Relaxed surfaces of TlCuHf2Se5 (Cmcm)

Miller indices refer to the conventional cell with roughly a = 3.8 Å, b = 13.9 Å, c = 16.5 Å. A slab's termination, or an adsorbate's site, needn't be the most stable one. Unless it was free, the lattice is the bulk crystal's, which may come from another functional.

A (010) slab (4 Cu, 8 Hf, 20 Se and 4 Tl atoms), relaxed in r2SCAN+rVV10:
36
Lattice="3.7901 0 0 0 16.1405 0 0 0 30.6411" pbc="T T F"
Tl 0 4.035 7.832
Se 1.895 1.969 9.31
Se 1.895 6.102 9.31
Se 0 9.068 10.464
Se 0 15.143 10.464
Cu 1.895 4.035 10.553
Hf 0 1.533 11.19
Hf 0 6.537 11.19
Se 1.895 12.105 11.198
Se 0 4.035 12.115
Hf 1.895 9.71 12.265
Hf 1.895 14.501 12.265
Cu 0 12.105 12.764
Se 1.895 0.997 12.982
Se 1.895 7.073 12.982
Se 0 10.084 14.097
Se 0 14.127 14.097
Tl 1.895 4.035 14.789
Tl 1.895 12.105 15.852
Se 0 2.014 16.544
Se 0 6.056 16.544
Se 1.895 9.067 17.659
Se 1.895 15.144 17.659
Cu 0 4.035 17.878
Hf 1.895 1.64 18.376
Hf 1.895 6.43 18.376
Se 0 12.105 18.526
Se 1.895 4.035 19.443
Hf 0 9.603 19.451
Hf 0 14.607 19.451
Cu 1.895 12.105 20.089
Se 0 0.997 20.177
Se 0 7.073 20.177
Se 1.895 10.039 21.331
Se 1.895 14.172 21.331
Tl 0 12.105 22.81

A (010) slab (4 Cu, 8 Hf, 20 Se and 4 Tl atoms), relaxed in r2SCAN+rVV10:
36
Lattice="3.7901 0 0 0 16.1405 0 0 0 28.2253" pbc="T T F"
Tl 0 12.105 7.876
Se 1.895 2.005 8.011
Se 1.895 6.065 8.011
Cu 1.895 4.035 9.276
Se 0 9.122 9.282
Se 0 15.089 9.282
Hf 0 1.621 9.772
Hf 0 6.449 9.772
Se 1.895 12.105 10.204
Se 0 4.035 10.843
Hf 1.895 9.548 11.16
Hf 1.895 14.662 11.16
Se 1.895 1.066 11.689
Se 1.895 7.005 11.689
Cu 0 12.105 11.786
Se 0 10.02 12.971
Se 0 14.19 12.971
Tl 1.895 4.035 13.468
Tl 1.895 12.105 14.757
Se 0 1.95 15.254
Se 0 6.12 15.254
Cu 0 4.035 16.439
Se 1.895 9.136 16.537
Se 1.895 15.075 16.537
Hf 1.895 1.478 17.066
Hf 1.895 6.592 17.066
Se 0 12.105 17.382
Se 1.895 4.035 18.021
Hf 0 9.691 18.453
Hf 0 14.519 18.453
Se 0 1.052 18.943
Se 0 7.019 18.943
Cu 1.895 12.105 18.949
Se 1.895 10.076 20.214
Se 1.895 14.135 20.214
Tl 0 4.035 20.349

A (041) slab (6 Cu, 12 Hf, 30 Se and 6 Tl atoms), relaxed in r2SCAN+rVV10:
54
Lattice="3.7901 0 0 1.895 33.0779 0 0 0 28.5036" pbc="T T F"
Tl 1.895 24.619 7.471
Se 3.79 26.937 8.534
Se 3.79 3.892 9.105
Se 1.895 30.128 9.2
Se 3.79 22.807 9.297
Se 1.895 0.294 9.559
Cu 3.79 25.094 10.11
Hf 1.895 27.72 10.301
Hf 1.895 2.725 10.403
Hf 3.79 31.06 10.884
Cu 3.79 0.4 11.147
Se 1.895 20.076 11.074
Hf 1.895 22.761 11.224
Tl 1.895 8.337 11.615
Se 1.895 25.384 11.642
Se 3.79 28.543 11.972
Se 3.79 2.541 12.337
Se 3.79 10.747 12.576
Se 3.79 17.204 12.612
Se 1.895 31.615 12.659
Se 1.895 13.953 12.771
Hf 3.79 19.817 12.937
Se 3.79 22.555 13.074
Se 3.79 6.825 13.658
Cu 1.895 17.634 14.117
Tl 1.895 0.794 14.21
Hf 3.79 15.095 14.247
Hf 1.895 11.678 14.256
Tl 3.79 25.979 14.294
Cu 3.79 9.139 14.387
Se 1.895 19.948 14.846
Se 1.895 4.218 15.429
Hf 1.895 6.956 15.567
Se 3.79 12.82 15.733
Se 1.895 28.236 15.845
Se 1.895 9.569 15.892
Se 1.895 16.026 15.928
Se 1.895 24.232 16.167
Se 3.79 31.308 16.532
Se 3.79 1.388 16.862
Tl 3.79 18.436 16.889
Hf 3.79 4.012 17.28
Se 3.79 6.696 17.429
Cu 1.895 26.373 17.356
Hf 3.79 28.791 17.62
Hf 3.79 24.048 18.1
Hf 1.895 32.131 18.202
Cu 1.895 1.679 18.394
Se 3.79 26.479 18.945
Se 1.895 3.966 19.207
Se 1.895 29.722 19.304
Se 1.895 22.881 19.398
Se 3.79 32.914 19.969
Tl 3.79 2.154 21.033
